Relaxed structures from a DFT study of Al(C2H5)Br2 adsorbed on Al-terminated Al3Ta(110)

They can include metastable forms and reference structures, such as a clean host or a free molecule. Learned potentials proposed many of the starting structures, and made any amorphous part.

A slab (Al67Br2C2H5Ta18), relaxed in rev-vdW-DF2 with the first 48 atoms held:
94
Lattice="10.8783 0 0 -2.7196 12.8247 0 0 0 25" pbc="T T F"
Al 1.36 2.138 6
Al 4.079 2.138 6
Al 6.799 2.138 6
Al 9.518 2.138 6
Al -1.36 6.412 6
Al 1.36 6.412 6
Al 4.079 6.412 6
Al 6.799 6.412 6
Al -1.36 10.687 6
Al 1.36 10.687 6
Al 4.079 10.687 6
Al 6.799 10.687 6
Al 0 0 7.36
Ta 2.72 0 7.36
Al 5.439 0 7.36
Ta 8.159 0 7.36
Ta 0 4.275 7.36
Al 2.72 4.275 7.36
Ta 5.439 4.275 7.36
Al 8.159 4.275 7.36
Al 0 8.55 7.36
Ta 2.72 8.55 7.36
Al 5.439 8.55 7.36
Ta 8.159 8.55 7.36
Al 1.36 2.138 8.72
Al 4.079 2.138 8.72
Al 6.799 2.138 8.72
Al 9.518 2.138 8.72
Al -1.36 6.412 8.72
Al 1.36 6.412 8.72
Al 4.079 6.412 8.72
Al 6.799 6.412 8.72
Al -1.36 10.687 8.72
Al 1.36 10.687 8.72
Al 4.079 10.687 8.72
Al 6.799 10.687 8.72
Ta 0 0 10.079
Al 2.72 0 10.079
Ta 5.439 0 10.079
Al 8.159 0 10.079
Al 0 4.275 10.079
Ta 2.72 4.275 10.079
Al 5.439 4.275 10.079
Ta 8.159 4.275 10.079
Ta 0 8.55 10.079
Al 2.72 8.55 10.079
Ta 5.439 8.55 10.079
Al 8.159 8.55 10.079
Al 1.359 2.14 11.415
Al 4.079 2.134 11.418
Al 6.798 2.137 11.412
Al 9.517 2.14 11.411
Al -1.356 6.41 11.398
Al 1.36 6.417 11.434
Al 4.077 6.416 11.389
Al 6.802 6.41 11.413
Al -1.354 10.691 11.407
Al 1.359 10.684 11.434
Al 4.078 10.683 11.384
Al 6.802 10.691 11.403
Ta 8.158 0.001 12.783
Ta -0.01 4.287 12.777
Ta 5.437 4.269 12.787
Ta 8.17 8.552 12.778
Ta -0.008 12.816 12.78
Ta 2.74 8.552 12.861
Al -0.003 0.017 12.998
Al 2.71 4.276 13.025
Al 8.151 4.262 12.997
Al 5.473 8.546 12.966
Al 0.009 8.55 13.016
Al 2.709 12.818 13.011
Al 4.123 6.387 13.991
Al 9.491 6.396 14.018
Al -1.381 10.703 14.031
Al 4.125 10.713 13.981
Al 6.818 10.696 14.036
Al 1.358 2.14 14.056
Al 4.07 2.126 14.06
Al 6.797 2.132 14.055
Al 9.524 2.15 14.05
Al 6.811 6.409 14.053
Al 1.323 6.371 14.155
Al 1.327 10.731 14.159
Al 2.839 8.519 15.659
H 6.066 9.056 16.248
Br 1.232 6.731 16.635
Br 1.593 10.548 16.659
H 4.55 7.199 17.031
C 4.209 8.251 17.08
C 5.419 9.188 17.133
H 5.117 10.248 17.171
H 3.63 8.323 18.019
H 6.05 9 18.017

A slab (Al67Br2C2H5Ta18), relaxed in rev-vdW-DF2 with the first 48 atoms held:
94
Lattice="10.8783 0 0 -2.7196 12.8247 0 0 0 25" pbc="T T F"
Al 1.36 2.138 6
Al 4.079 2.138 6
Al 6.799 2.138 6
Al 9.518 2.138 6
Al -1.36 6.412 6
Al 1.36 6.412 6
Al 4.079 6.412 6
Al 6.799 6.412 6
Al -1.36 10.687 6
Al 1.36 10.687 6
Al 4.079 10.687 6
Al 6.799 10.687 6
Al 0 0 7.36
Ta 2.72 0 7.36
Al 5.439 0 7.36
Ta 8.159 0 7.36
Ta 0 4.275 7.36
Al 2.72 4.275 7.36
Ta 5.439 4.275 7.36
Al 8.159 4.275 7.36
Al 0 8.55 7.36
Ta 2.72 8.55 7.36
Al 5.439 8.55 7.36
Ta 8.159 8.55 7.36
Al 1.36 2.138 8.72
Al 4.079 2.138 8.72
Al 6.799 2.138 8.72
Al 9.518 2.138 8.72
Al -1.36 6.412 8.72
Al 1.36 6.412 8.72
Al 4.079 6.412 8.72
Al 6.799 6.412 8.72
Al -1.36 10.687 8.72
Al 1.36 10.687 8.72
Al 4.079 10.687 8.72
Al 6.799 10.687 8.72
Ta 0 0 10.079
Al 2.72 0 10.079
Ta 5.439 0 10.079
Al 8.159 0 10.079
Al 0 4.275 10.079
Ta 2.72 4.275 10.079
Al 5.439 4.275 10.079
Ta 8.159 4.275 10.079
Ta 0 8.55 10.079
Al 2.72 8.55 10.079
Ta 5.439 8.55 10.079
Al 8.159 8.55 10.079
Al 1.361 2.135 11.416
Al 4.081 2.135 11.411
Al 6.799 2.138 11.412
Al 9.519 2.142 11.419
Al -1.36 6.416 11.433
Al 1.354 6.41 11.404
Al 4.076 6.409 11.41
Al 6.801 6.416 11.384
Al -1.36 10.684 11.435
Al 1.356 10.69 11.401
Al 4.077 10.69 11.411
Al 6.8 10.684 11.383
Ta 8.16 0.003 12.787
Ta 0.008 4.285 12.781
Ta 5.44 4.27 12.784
Ta 2.709 8.549 12.781
Ta 0.01 12.814 12.78
Ta 8.139 8.549 12.852
Al 0.01 0 13.023
Al 5.446 0.011 12.997
Al 2.724 4.261 13
Al 8.169 4.281 13.014
Al -0.009 8.551 13.016
Al 5.407 8.551 12.966
Al 1.382 6.397 14.027
Al 4.064 6.408 14.049
Al 6.751 6.388 13.981
Al 1.383 10.704 14.023
Al 4.065 10.69 14.049
Al 6.757 10.711 13.979
Al 1.36 2.137 14.057
Al 4.073 2.124 14.05
Al 6.802 2.141 14.054
Al 9.528 2.148 14.061
Al -1.329 6.374 14.155
Al -1.327 10.726 14.159
Al 8.017 8.561 15.647
H 5.648 8.112 16.529
Br 9.347 6.607 16.657
Br -1.371 10.409 16.657
H 6.139 9.775 16.826
C 6.486 8.726 16.911
C 6.763 8.398 18.381
H 7.031 7.339 18.514
H 7.598 8.997 18.779
H 5.886 8.598 19.017

A slab (Al67Br2C2H5Ta18), relaxed in rev-vdW-DF2 with the first 48 atoms held:
94
Lattice="10.8783 0 0 -2.7196 12.8247 0 0 0 25" pbc="T T F"
Al 1.36 2.138 6
Al 4.079 2.138 6
Al 6.799 2.138 6
Al 9.518 2.138 6
Al -1.36 6.412 6
Al 1.36 6.412 6
Al 4.079 6.412 6
Al 6.799 6.412 6
Al -1.36 10.687 6
Al 1.36 10.687 6
Al 4.079 10.687 6
Al 6.799 10.687 6
Al 0 0 7.36
Ta 2.72 0 7.36
Al 5.439 0 7.36
Ta 8.159 0 7.36
Ta 0 4.275 7.36
Al 2.72 4.275 7.36
Ta 5.439 4.275 7.36
Al 8.159 4.275 7.36
Al 0 8.55 7.36
Ta 2.72 8.55 7.36
Al 5.439 8.55 7.36
Ta 8.159 8.55 7.36
Al 1.36 2.138 8.72
Al 4.079 2.138 8.72
Al 6.799 2.138 8.72
Al 9.518 2.138 8.72
Al -1.36 6.412 8.72
Al 1.36 6.412 8.72
Al 4.079 6.412 8.72
Al 6.799 6.412 8.72
Al -1.36 10.687 8.72
Al 1.36 10.687 8.72
Al 4.079 10.687 8.72
Al 6.799 10.687 8.72
Ta 0 0 10.079
Al 2.72 0 10.079
Ta 5.439 0 10.079
Al 8.159 0 10.079
Al 0 4.275 10.079
Ta 2.72 4.275 10.079
Al 5.439 4.275 10.079
Ta 8.159 4.275 10.079
Ta 0 8.55 10.079
Al 2.72 8.55 10.079
Ta 5.439 8.55 10.079
Al 8.159 8.55 10.079
Al 1.36 2.138 11.412
Al 4.08 2.142 11.419
Al 6.801 2.135 11.416
Al 9.52 2.135 11.411
Al 1.363 6.416 11.385
Al 4.08 6.416 11.433
Al 6.794 6.41 11.402
Al 9.515 6.409 11.41
Al -1.362 10.689 11.412
Al 1.361 10.683 11.384
Al 4.079 10.685 11.435
Al 6.795 10.69 11.403
Ta 2.721 0.004 12.785
Ta 0.001 4.27 12.784
Ta 5.448 4.286 12.783
Ta 8.149 8.549 12.781
Ta 2.7 8.55 12.847
Ta 5.449 12.815 12.78
Al 0.007 0.01 12.997
Al 2.73 4.282 13.018
Al 8.165 4.26 13
Al -0.031 8.549 12.96
Al 5.43 8.552 13.016
Al 2.729 12.821 13.021
Al 1.313 6.388 13.982
Al 6.824 6.397 14.024
Al 1.315 10.71 13.981
Al 6.819 10.704 14.027
Al 1.364 2.141 14.053
Al 4.089 2.148 14.061
Al 6.799 2.137 14.056
Al 9.513 2.125 14.05
Al 9.506 6.41 14.051
Al -1.374 10.69 14.051
Al 4.111 6.38 14.155
Al 4.111 10.723 14.162
Al 2.539 8.54 15.648
H 0.066 8.666 16.205
Br 4.022 6.686 16.651
Br 3.949 10.46 16.659
C 0.95 8.534 16.86
H 0.67 6.377 17.184
H 1.006 9.45 17.475
C 0.739 7.312 17.765
H -0.19 7.4 18.352
H 1.568 7.185 18.477

A slab (Al67Br2C2H5Ta18), relaxed in rev-vdW-DF2 with the first 48 atoms held:
94
Lattice="10.8783 0 0 -2.7196 12.8247 0 0 0 25" pbc="T T F"
Al 1.36 2.138 6
Al 4.079 2.138 6
Al 6.799 2.138 6
Al 9.518 2.138 6
Al -1.36 6.412 6
Al 1.36 6.412 6
Al 4.079 6.412 6
Al 6.799 6.412 6
Al -1.36 10.687 6
Al 1.36 10.687 6
Al 4.079 10.687 6
Al 6.799 10.687 6
Al 0 0 7.36
Ta 2.72 0 7.36
Al 5.439 0 7.36
Ta 8.159 0 7.36
Ta 0 4.275 7.36
Al 2.72 4.275 7.36
Ta 5.439 4.275 7.36
Al 8.159 4.275 7.36
Al 0 8.55 7.36
Ta 2.72 8.55 7.36
Al 5.439 8.55 7.36
Ta 8.159 8.55 7.36
Al 1.36 2.138 8.72
Al 4.079 2.138 8.72
Al 6.799 2.138 8.72
Al 9.518 2.138 8.72
Al -1.36 6.412 8.72
Al 1.36 6.412 8.72
Al 4.079 6.412 8.72
Al 6.799 6.412 8.72
Al -1.36 10.687 8.72
Al 1.36 10.687 8.72
Al 4.079 10.687 8.72
Al 6.799 10.687 8.72
Ta 0 0 10.079
Al 2.72 0 10.079
Ta 5.439 0 10.079
Al 8.159 0 10.079
Al 0 4.275 10.079
Ta 2.72 4.275 10.079
Al 5.439 4.275 10.079
Ta 8.159 4.275 10.079
Ta 0 8.55 10.079
Al 2.72 8.55 10.079
Ta 5.439 8.55 10.079
Al 8.159 8.55 10.079
Al 1.356 2.14 11.4
Al 4.077 2.14 11.411
Al 6.8 2.134 11.383
Al 9.518 2.134 11.435
Al -1.358 6.41 11.416
Al 1.361 6.41 11.411
Al 4.08 6.413 11.412
Al 6.8 6.417 11.419
Al -1.365 10.685 11.405
Al 1.357 10.684 11.41
Al 4.081 10.691 11.384
Al 6.799 10.691 11.433
Ta 2.709 -0.001 12.781
Ta 0.009 4.264 12.78
Ta 5.44 4.278 12.787
Ta 2.721 8.546 12.784
Ta 8.166 8.56 12.782
Ta 8.139 -0.001 12.851
Al 5.407 0.002 12.966
Al 10.87 0.001 13.016
Al 2.726 4.286 12.997
Al 8.169 4.275 13.023
Al 0.005 8.536 13
Al 5.449 8.557 13.014
Al 4.066 2.14 14.05
Al 1.383 2.154 14.022
Al 6.756 2.162 13.979
Al -1.339 10.672 14.028
Al 1.344 10.683 14.049
Al 4.031 10.663 13.981
Al -1.359 6.412 14.057
Al 1.354 6.399 14.05
Al 4.083 6.416 14.054
Al 6.808 6.423 14.061
Al 9.551 2.176 14.159
Al 6.829 10.65 14.156
Al 8.014 0.014 15.646
H 2.914 12.43 16.515
Br 9.515 1.855 16.657
Br 6.615 10.88 16.658
H 6.16 1.254 16.834
C 6.483 0.197 16.907
C 4.029 12.67 18.375
H 4.274 11.604 18.495
H 7.594 0.422 18.782
H 5.874 0.057 19.01

A slab (Al67Br2C2H5Ta18), relaxed in rev-vdW-DF2 with the first 48 atoms held:
94
Lattice="10.8783 0 0 -2.7196 12.8247 0 0 0 25" pbc="T T F"
Al 1.36 2.138 6
Al 4.079 2.138 6
Al 6.799 2.138 6
Al 9.518 2.138 6
Al -1.36 6.412 6
Al 1.36 6.412 6
Al 4.079 6.412 6
Al 6.799 6.412 6
Al -1.36 10.687 6
Al 1.36 10.687 6
Al 4.079 10.687 6
Al 6.799 10.687 6
Al 0 0 7.36
Ta 2.72 0 7.36
Al 5.439 0 7.36
Ta 8.159 0 7.36
Ta 0 4.275 7.36
Al 2.72 4.275 7.36
Ta 5.439 4.275 7.36
Al 8.159 4.275 7.36
Al 0 8.55 7.36
Ta 2.72 8.55 7.36
Al 5.439 8.55 7.36
Ta 8.159 8.55 7.36
Al 1.36 2.138 8.72
Al 4.079 2.138 8.72
Al 6.799 2.138 8.72
Al 9.518 2.138 8.72
Al -1.36 6.412 8.72
Al 1.36 6.412 8.72
Al 4.079 6.412 8.72
Al 6.799 6.412 8.72
Al -1.36 10.687 8.72
Al 1.36 10.687 8.72
Al 4.079 10.687 8.72
Al 6.799 10.687 8.72
Ta 0 0 10.079
Al 2.72 0 10.079
Ta 5.439 0 10.079
Al 8.159 0 10.079
Al 0 4.275 10.079
Ta 2.72 4.275 10.079
Al 5.439 4.275 10.079
Ta 8.159 4.275 10.079
Ta 0 8.55 10.079
Al 2.72 8.55 10.079
Ta 5.439 8.55 10.079
Al 8.159 8.55 10.079
Al 1.362 2.134 11.389
Al 4.08 2.133 11.434
Al 6.795 2.139 11.397
Al 9.516 2.14 11.413
Al -1.359 6.413 11.412
Al 1.361 6.416 11.419
Al 4.08 6.41 11.415
Al 6.8 6.41 11.411
Al -1.358 10.692 11.384
Al 1.36 10.69 11.434
Al 4.074 10.684 11.407
Al 6.796 10.684 11.404
Ta 0.002 4.28 12.787
Ta 5.449 4.263 12.777
Ta 8.16 8.548 12.783
Ta 2.727 8.558 12.781
Ta 5.428 12.823 12.778
Ta -0.02 12.823 12.861
Al 5.431 -0.001 13.016
Al 10.845 0.004 12.967
Al 2.729 4.274 13.025
Al 8.166 4.288 12.997
Al 5.442 8.533 12.998
Al 0.01 8.556 13.011
Al 1.317 2.163 13.992
Al 6.826 2.154 14.017
Al -1.406 10.662 13.981
Al 4.1 10.672 14.031
Al 6.781 10.678 14.037
Al 9.507 2.141 14.053
Al -1.358 6.418 14.055
Al 1.37 6.423 14.06
Al 4.081 6.41 14.056
Al 6.793 6.399 14.05
Al 4.116 2.179 14.154
Al 1.393 10.644 14.159
Al 2.602 0.033 15.659
H 7.533 12.344 16.247
Br 4.216 1.817 16.634
Br 1.122 10.825 16.66
H 0.905 1.366 17.034
C 1.235 0.311 17.082
C 8.176 12.21 17.134
H 8.468 11.148 17.177
H 1.814 0.232 18.021
H 7.542 12.407 18.015
